Relaxed structures from a DFT study of one Ca atom on free-standing pristine monolayer 1T-TiS2

They can include metastable forms and reference structures, such as a clean host or a free molecule. Learned potentials proposed many of the starting structures, and made any amorphous part.

A slab (CaS32Ti16, net moment 1 μB), relaxed in r2SCAN+rVV10:
49
Lattice="13.645 0 0 -6.8225 11.8169 0 0 0 17" pbc="T T F"
S 0.87 2.466 6.291
S 4.284 2.471 6.285
S 7.655 2.474 6.284
S 11.071 2.467 6.291
S -0.852 5.419 6.293
S 2.563 5.413 6.294
S 5.972 5.393 6.285
S 9.377 5.414 6.295
S -2.556 8.369 6.294
S 0.851 8.369 6.292
S 4.27 8.354 6.291
S 7.674 8.353 6.29
S -4.25 11.334 6.29
S -0.853 11.33 6.295
S 2.547 11.336 6.29
S 5.973 11.324 6.314
Ti -0.856 1.543 7.623
Ti -5.92 10.309 7.628
Ti 4.205 10.312 7.621
Ti 2.635 1.524 7.679
Ti 5.965 1.477 7.734
Ti 9.292 1.527 7.675
Ti 4.258 4.433 7.731
Ti 7.674 4.436 7.733
Ti -2.568 4.455 7.698
Ti 0.856 4.456 7.7
Ti 5.967 7.294 7.679
Ti -4.252 7.374 7.7
Ti -0.858 7.388 7.693
Ti 2.541 7.372 7.699
Ti -2.543 10.338 7.699
Ti 0.825 10.334 7.698
S 0.895 0.52 9.116
S 4.263 0.496 9.126
S 7.669 0.496 9.124
S 11.041 0.518 9.113
S -0.857 3.444 9.108
S 5.964 3.45 9.136
S 9.374 3.45 9.124
S 2.557 3.451 9.124
S -2.561 6.403 9.123
S 0.847 6.404 9.121
S 4.259 6.399 9.123
S 7.671 6.4 9.125
S 5.966 9.305 9.115
S -4.271 9.359 9.112
S -0.856 9.356 9.122
S 2.559 9.36 9.107
Ca 5.969 11.325 10.716

A slab (CaS32Ti16, net moment 1 μB), relaxed in r2SCAN+rVV10:
49
Lattice="13.645 0 0 -6.8225 11.8169 0 0 0 17" pbc="T T F"
S 0.804 2.486 6.289
S 4.247 2.486 6.293
S 7.661 2.492 6.284
S 11.033 2.495 6.284
S -0.89 5.435 6.294
S 2.526 5.438 6.292
S 5.941 5.433 6.295
S 9.35 5.415 6.284
S -2.594 8.376 6.291
S 0.82 8.39 6.292
S 4.229 8.387 6.292
S 7.647 8.374 6.293
S -4.295 11.344 6.316
S 2.524 11.349 6.294
S -0.874 11.356 6.291
S 5.925 11.357 6.289
Ti 2.517 1.564 7.624
Ti -2.546 10.336 7.631
Ti 7.578 10.33 7.622
Ti 6.017 1.541 7.681
Ti 9.342 1.497 7.732
Ti 12.669 1.545 7.674
Ti 0.808 4.478 7.696
Ti 4.235 4.468 7.7
Ti 7.636 4.453 7.731
Ti 11.051 4.454 7.731
Ti 9.346 7.314 7.678
Ti -0.876 7.398 7.698
Ti 2.522 7.404 7.691
Ti 5.916 7.39 7.702
Ti 0.833 10.354 7.7
Ti 4.198 10.355 7.698
S 0.77 0.538 9.113
S 4.271 0.54 9.119
S 7.641 0.514 9.127
S 11.045 0.515 9.124
S -0.895 3.469 9.122
S 2.519 3.464 9.108
S 5.935 3.472 9.125
S 9.342 3.468 9.135
S -2.597 6.419 9.123
S 0.816 6.422 9.121
S 4.223 6.424 9.121
S 7.636 6.418 9.123
S -4.303 9.326 9.118
S -0.893 9.378 9.112
S 2.52 9.375 9.122
S 5.935 9.379 9.107
Ca -4.302 11.346 10.716

A slab (CaS32Ti16, net moment 1 μB), relaxed in r2SCAN+rVV10:
49
Lattice="13.645 0 0 -6.8225 11.8169 0 0 0 17" pbc="T T F"
S 7.681 8.335 6.239
S -4.231 11.336 6.239
S 5.945 11.339 6.242
S 0.856 2.457 6.274
S 4.299 2.467 6.271
S 7.679 2.459 6.302
S 11.058 2.47 6.269
S -0.857 5.41 6.263
S 2.569 5.41 6.264
S 5.983 5.383 6.271
S 9.377 5.383 6.272
S -2.556 8.369 6.273
S 0.856 8.377 6.263
S 4.27 8.369 6.274
S -0.826 11.345 6.271
S 2.537 11.345 6.269
Ti 7.673 10.339 7.472
Ti 2.618 1.53 7.639
Ti 12.73 1.534 7.636
Ti 5.955 7.306 7.639
Ti 9.398 7.307 7.641
Ti -2.485 10.366 7.64
Ti 4.184 10.368 7.636
Ti 5.995 1.49 7.732
Ti 9.356 1.492 7.728
Ti -2.554 4.437 7.699
Ti 0.851 4.445 7.658
Ti 4.255 4.435 7.696
Ti 7.676 4.404 7.731
Ti -0.844 7.381 7.657
Ti 2.55 7.382 7.657
Ti 0.849 10.332 7.698
S 0.853 0.502 9.057
S 4.254 0.487 9.096
S 7.673 0.487 9.134
S 11.093 0.488 9.093
S -0.852 3.446 9.091
S 2.554 3.447 9.091
S 5.961 3.452 9.131
S 9.385 3.451 9.134
S -2.559 6.405 9.094
S 0.851 6.402 9.083
S 4.262 6.404 9.091
S 7.675 6.411 9.095
S 5.961 9.349 9.057
S -4.255 9.35 9.061
S -0.857 9.354 9.093
S 2.56 9.355 9.091
Ca 7.672 10.342 10.761

A slab (CaS32Ti16, net moment 2 μB), relaxed in r2SCAN+rVV10:
49
Lattice="13.645 0 0 -6.8225 11.8169 0 0 0 17" pbc="T T F"
S 10.988 2.443 6.247
S 9.351 5.336 6.205
S 7.62 8.328 6.185
S 5.858 11.323 6.202
S 5.916 5.323 6.285
S -0.842 5.353 6.272
S 4.191 8.355 6.293
S 2.409 11.343 6.33
S 7.551 2.417 6.413
S 2.567 5.354 6.358
S -2.537 8.427 6.406
S 0.821 8.389 6.364
S 1.059 2.322 6.593
S 4.173 2.302 6.766
S -1.062 11.372 6.777
Ti 12.628 1.506 7.612
Ti 9.342 7.22 7.566
Ti 5.91 7.297 7.635
Ti 7.28 10.144 7.603
Ti 0.825 4.333 7.712
Ti 7.68 4.416 7.716
Ti 11.042 4.38 7.705
Ti -0.794 7.197 7.691
Ti 2.523 7.366 7.691
Ti 4.117 10.354 7.675
Ti 9.321 1.499 7.791
Ti 4.285 4.542 7.81
Ti 0.92 10.34 7.864
Ti 6.094 1.623 8.092
Ti -2.301 9.998 8.106
Ti 2.768 1.696 8.511
S -4.44 9.25 8.943
S 0.746 0.422 8.977
S 11.088 0.49 9.128
S -0.918 3.401 9.108
S -2.616 6.347 9.065
S 7.681 6.426 9.076
S 9.387 3.469 9.165
S 0.821 6.372 9.15
S 4.243 6.459 9.175
S 2.565 9.303 9.197
S 5.848 9.295 9.182
S 7.777 0.473 9.329
S 6.065 3.695 9.305
S 2.462 3.733 9.448
S -0.718 9.136 9.373
S -3.185 11.516 9.881
S 4.626 1.501 10.115
Ca -5.855 10.413 10.815

A slab (CaS32Ti16, net moment 1 μB), relaxed in r2SCAN+rVV10:
49
Lattice="13.645 0 0 -6.8225 11.8169 0 0 0 17" pbc="T T F"
Ca 1.031 0.558 6.066
S 5.832 11.35 7.436
S 7.679 2.442 7.533
S 11.067 2.459 7.531
S 9.376 5.259 7.488
S 2.545 11.293 7.518
S 5.924 5.349 7.648
S -0.806 5.378 7.64
S 0.883 8.29 7.607
S 4.27 8.286 7.588
S -0.788 11.333 7.594
S 2.568 5.33 7.671
S -2.574 8.362 7.679
S 7.739 8.405 7.746
S 4.183 2.326 7.823
S 0.938 2.458 7.76
S -4.25 11.232 7.821
Ti 9.373 7.014 8.841
Ti -2.248 10.254 8.939
Ti 7.315 10.45 8.934
Ti 9.414 1.44 8.988
Ti 6.117 1.544 9.005
Ti 12.7 1.564 9.035
Ti 7.635 4.316 9.042
Ti 11.133 4.323 9.033
Ti -0.807 7.293 9.047
Ti 2.576 7.338 9.014
Ti 5.96 7.322 9.037
Ti 0.988 10.301 8.989
Ti 4.171 10.263 8.985
Ti 0.875 4.439 9.148
Ti 4.243 4.384 9.108
Ti 2.663 1.249 9.505
S 7.756 0.447 10.4
S 11.033 0.451 10.38
S 9.39 3.387 10.408
S -2.615 6.393 10.393
S 7.734 6.381 10.397
S -0.78 9.315 10.439
S 5.926 9.336 10.427
S 0.619 0.45 10.482
S -0.872 3.44 10.506
S 5.992 3.426 10.51
S 0.853 6.409 10.496
S 4.28 6.382 10.473
S 2.563 9.296 10.456
S 2.527 3.438 10.576
S 4.569 0.883 10.933
S -3.478 11.037 10.896
